Relaxed crystal structures

CuAg2P (I4/mmm), relaxed in r2SCAN+rVV10:
{"group": "I4/mmm", "cell": {"a": 3.241, "c": 13.395}, "sites": [["Cu", "2a", 0, 0, 0], ["Ag", "4e", 0, 0, 0.3128], ["P", "2b", 0, 0, 0.5]]}

CuAg2P (Cmcm), relaxed in r2SCAN+rVV10:
{"group": "Cmcm", "cell": {"a": 4.037, "b": 15.784, "c": 4.026}, "sites": [["Cu", "4c", 0, 0.2509, 0.25], ["P", "4c", 0, 0.8251, 0.25], ["Ag", "4c", 0, 0.4332, 0.25], ["Ag", "4c", 0, 0.0658, 0.25]]}

CuP (I4/mmm), no spin, relaxed in r2SCAN+rVV10:
{"group": "I4/mmm", "cell": {"a": 3.807, "c": 9.3}, "sites": [["Cu", "4d", 0, 0.5, 0.25], ["P", "4e", 0, 0, 0.3877]]}

CuP (Cmcm), no spin, relaxed in r2SCAN+rVV10:
{"group": "Cmcm", "cell": {"a": 3.822, "b": 9.445, "c": 3.223}, "sites": [["Cu", "4c", 0, 0.294, 0.25], ["P", "4c", 0, 0.9188, 0.25]]}

CuP (P21/c), no spin, relaxed in r2SCAN+rVV10:
{"group": "P2_1/c", "cell": {"a": 5.306, "b": 4.427, "c": 11.219, "beta": 120.2}, "sites": [["P", "4e", 0.4171, 0.8012, 0.1157], ["P", "4e", 0.222, 0.5973, 0.2277], ["Cu", "4e", 0.7394, 0.4334, 0.1057], ["Cu", "4e", 0.121, 0.2388, 0.0453]]}

CuP (P-1), no spin, relaxed in r2SCAN+rVV10:
{"group": "P-1", "cell": {"a": 5.284, "b": 5.224, "c": 6.949, "alpha": 82.98, "beta": 76.54, "gamma": 92.05}, "sites": [["P", "2i", 0.3474, 0.1092, 0.087], ["Cu", "2i", 0.8173, 0.6215, 0.1192], ["P", "2i", 0.0848, 0.7944, 0.2772], ["P", "2i", 0.5659, 0.2767, 0.2798], ["Cu", "2i", 0.2703, 0.5141, 0.4631], ["Cu", "2i", 0.2395, 0.0052, 0.5359]]}

CuAg2P (P1), relaxed in r2SCAN+rVV10:
{"group": "P1", "cell": {"a": 5.713, "b": 5.039, "c": 44.417, "alpha": 89.47, "beta": 91.05, "gamma": 88.98}, "sites": [["Cu", "1a", 0.66, 0.28, 0.8725], ["Cu", "1a", 0.2811, 0.5737, 0.8755], ["P", "1a", 0.5528, 0.871, 0.8818], ["P", "1a", 0.9907, 0.3725, 0.8973], ["Cu", "1a", 0.3579, 0.1678, 0.9145], ["P", "1a", 0.8113, 0.7221, 0.9162], ["P", "1a", 0.5404, 0.4987, 0.9405], ["Cu", "1a", 0.9846, 0.0696, 0.9394], ["P", "1a", 0.3232, 0.8355, 0.9581], ["P", "1a", 0.7844, 0.3252, 0.9745], ["Cu", "1a", 0.1222, 0.577, 0.9924], ["P", "1a", 0.5683, 0.9939, 0.9924], ["P", "1a", 0.2968, 0.2222, 0.0162], ["Cu", "1a", 0.7435, 0.6372, 0.0164], ["P", "1a", 0.0824, 0.8906, 0.0345], ["P", "1a", 0.5375, 0.3826, 0.0506], ["Cu", "1a", 0.8841, 0.1829, 0.0648], ["P", "1a", 0.3275, 0.722, 0.0686], ["P", "1a", 0.0609, 0.4963, 0.0929], ["Cu", "1a", 0.5356, 0.0346, 0.0928], ["P", "1a", 0.8457, 0.8039, 0.1172], ["P", "1a", 0.3115, 0.2912, 0.124], ["Cu", "1a", 0.0546, 0.5343, 0.1555], ["Cu", "1a", 0.6013, 0.5346, 0.1468], ["Cu", "1a", 0.0762, 0.0266, 0.1515], ["Cu", "1a", 0.5767, 0.0276, 0.1534], ["P", "1a", 0.8191, 0.2716, 0.1838], ["P", "1a", 0.3343, 0.7676, 0.1826], ["Cu", "1a", 0.093, 0.5127, 0.214], ["Cu", "1a", 0.5698, 0.5132, 0.2145], ["Cu", "1a", 0.0765, 0.012, 0.213], ["Cu", "1a", 0.5862, 0.0124, 0.2144], ["P", "1a", 0.8381, 0.7529, 0.2447], ["P", "1a", 0.333, 0.2453, 0.2452], ["Cu", "1a", 0.1049, 0.5112, 0.2759], ["Cu", "1a", 0.5749, 0.5115, 0.2745], ["Cu", "1a", 0.0731, 0.0108, 0.2762], ["Cu", "1a", 0.6072, 0.0098, 0.277], ["P", "1a", 0.8434, 0.2747, 0.3049], ["P", "1a", 0.3454, 0.775, 0.3046], ["Ag", "1a", 0.8509, 0.5216, 0.3524], ["Ag", "1a", 0.3507, 0.5095, 0.352], ["Ag", "1a", 0.1007, 0.0162, 0.3478], ["Ag", "1a", 0.6004, 0.0162, 0.3475], ["Ag", "1a", 0.8634, 0.845, 0.4026], ["Ag", "1a", 0.3638, 0.8476, 0.4025], ["Ag", "1a", 0.1136, 0.34, 0.4037], ["Ag", "1a", 0.6112, 0.3394, 0.4037], ["Ag", "1a", 0.8745, 0.1669, 0.4563], ["Ag", "1a", 0.3744, 0.1663, 0.4565], ["Ag", "1a", 0.1255, 0.6689, 0.456], ["Ag", "1a", 0.6248, 0.6684, 0.456], ["Ag", "1a", 0.8866, 0.4925, 0.509], ["Ag", "1a", 0.3866, 0.4916, 0.5091], ["Ag", "1a", 0.1362, 0.992, 0.5093], ["Ag", "1a", 0.6364, 0.9916, 0.5092], ["Ag", "1a", 0.8981, 0.8161, 0.5622], ["Ag", "1a", 0.3984, 0.815, 0.5621], ["Ag", "1a", 0.1481, 0.3162, 0.5622], ["Ag", "1a", 0.6486, 0.3154, 0.5621], ["Ag", "1a", 0.9101, 0.1402, 0.6152], ["Ag", "1a", 0.4104, 0.1401, 0.615], ["Ag", "1a", 0.1601, 0.6406, 0.6151], ["Ag", "1a", 0.6602, 0.6396, 0.6151], ["Ag", "1a", 0.9221, 0.4648, 0.6682], ["Ag", "1a", 0.4214, 0.464, 0.6681], ["Ag", "1a", 0.1721, 0.9654, 0.6681], ["Ag", "1a", 0.6716, 0.9645, 0.668], ["Ag", "1a", 0.9339, 0.7912, 0.721], ["Ag", "1a", 0.4335, 0.7866, 0.7209], ["Ag", "1a", 0.1826, 0.288, 0.7214], ["Ag", "1a", 0.6845, 0.2881, 0.7211], ["Ag", "1a", 0.9458, 0.1167, 0.7754], ["Ag", "1a", 0.4464, 0.1063, 0.7734], ["Ag", "1a", 0.1917, 0.6151, 0.7738], ["Ag", "1a", 0.7006, 0.6141, 0.7737], ["Ag", "1a", 0.9637, 0.4382, 0.8301], ["Ag", "1a", 0.456, 0.4346, 0.8232], ["Ag", "1a", 0.2087, 0.9352, 0.8277], ["Ag", "1a", 0.7125, 0.9309, 0.8276]]}

CuAg2P (P63cm), relaxed in r2SCAN+rVV10:
{"group": "P6_3cm", "cell": {"a": 7.177, "c": 8.42}, "sites": [["Cu", "2a", 0, 0, 0.3], ["Cu", "4b", "1/3", "2/3", 0.2005], ["Ag", "6c", 0.2575, 0, 0.058], ["Ag", "6c", 0.3913, 0, 0.4151], ["P", "6c", 0.3324, 0, 0.7355]]}

CuAg2P (Cmmm), relaxed in r2SCAN+rVV10:
{"group": "Cmmm", "cell": {"a": 3.956, "b": 173.813, "c": 3.956}, "sites": [["P", "4i", 0, 0.006, 0], ["P", "4j", 0, 0.4801, 0.5], ["P", "4j", 0, 0.468, 0.5], ["P", "4i", 0, 0.0459, 0], ["P", "4i", 0, 0.058, 0], ["P", "4j", 0, 0.4281, 0.5], ["P", "4j", 0, 0.416, 0.5], ["P", "4i", 0, 0.0979, 0], ["P", "4i", 0, 0.11, 0], ["P", "4j", 0, 0.3761, 0.5], ["Cu", "4j", 0, 0.013, 0.5], ["Cu", "4i", 0, 0.487, 0], ["Cu", "4j", 0, 0.039, 0.5], ["Cu", "4i", 0, 0.461, 0], ["Cu", "4j", 0, 0.0649, 0.5], ["Cu", "4i", 0, 0.4351, 0], ["Cu", "4j", 0, 0.0909, 0.5], ["Cu", "4i", 0, 0.4091, 0], ["Cu", "4j", 0, 0.1167, 0.5], ["Cu", "4i", 0, 0.3833, 0], ["Ag", "4j", 0, 0.1338, 0.5], ["Ag", "4i", 0, 0.3662, 0], ["Ag", "4i", 0, 0.1462, 0], ["Ag", "4j", 0, 0.354, 0.5], ["Ag", "4j", 0, 0.1583, 0.5], ["Ag", "4i", 0, 0.3417, 0], ["Ag", "4i", 0, 0.1706, 0], ["Ag", "4j", 0, 0.3295, 0.5], ["Ag", "4j", 0, 0.1828, 0.5], ["Ag", "4i", 0, 0.3172, 0], ["Ag", "4i", 0, 0.195, 0], ["Ag", "4j", 0, 0.305, 0.5], ["Ag", "4j", 0, 0.2072, 0.5], ["Ag", "4i", 0, 0.2928, 0], ["Ag", "4i", 0, 0.2194, 0], ["Ag", "4j", 0, 0.2806, 0.5], ["Ag", "4j", 0, 0.2317, 0.5], ["Ag", "4i", 0, 0.2683, 0], ["Ag", "4i", 0, 0.2439, 0], ["Ag", "4j", 0, 0.2561, 0.5]]}

CuAg2P (P-1), relaxed in r2SCAN+rVV10:
{"group": "P-1", "cell": {"a": 5.73, "b": 5.747, "c": 26.431, "alpha": 90.39, "beta": 85.95, "gamma": 61.25}, "sites": [["Cu", "2i", 0.0279, 0.2112, 0.4403], ["Cu", "2i", 0.2034, 0.4883, 0.687], ["Cu", "2i", 0.2593, 0.0077, 0.6881], ["Cu", "2i", 0.3094, 0.7155, 0.4072], ["Cu", "2i", 0.3326, 0.5269, 0.3166], ["Cu", "2i", 0.4427, 0.2013, 0.3924], ["Ag", "2i", 0.0621, 0.0971, 0.0454], ["Ag", "2i", 0.0635, 0.5979, 0.0447], ["Ag", "2i", 0.152, 0.7784, 0.2215], ["Ag", "2i", 0.1555, 0.2999, 0.2213], ["Ag", "2i", 0.1472, 0.5511, 0.8656], ["Ag", "2i", 0.1493, 0.0509, 0.8648], ["Ag", "2i", 0.3546, 0.9451, 0.1333], ["Ag", "2i", 0.3582, 0.4432, 0.1337], ["Ag", "2i", 0.3583, 0.6964, 0.7728], ["Ag", "2i", 0.3557, 0.2028, 0.7753], ["Ag", "2i", 0.4356, 0.4042, 0.9554], ["Ag", "2i", 0.4349, 0.904, 0.9556], ["P", "2i", 0.0253, 0.529, 0.3807], ["P", "2i", 0.0696, 0.0811, 0.2945], ["P", "2i", 0.1572, 0.0732, 0.5775], ["P", "2i", 0.2978, 0.1726, 0.5029], ["P", "2i", 0.3981, 0.4709, 0.5342], ["P", "2i", 0.4179, 0.8918, 0.3382]]}
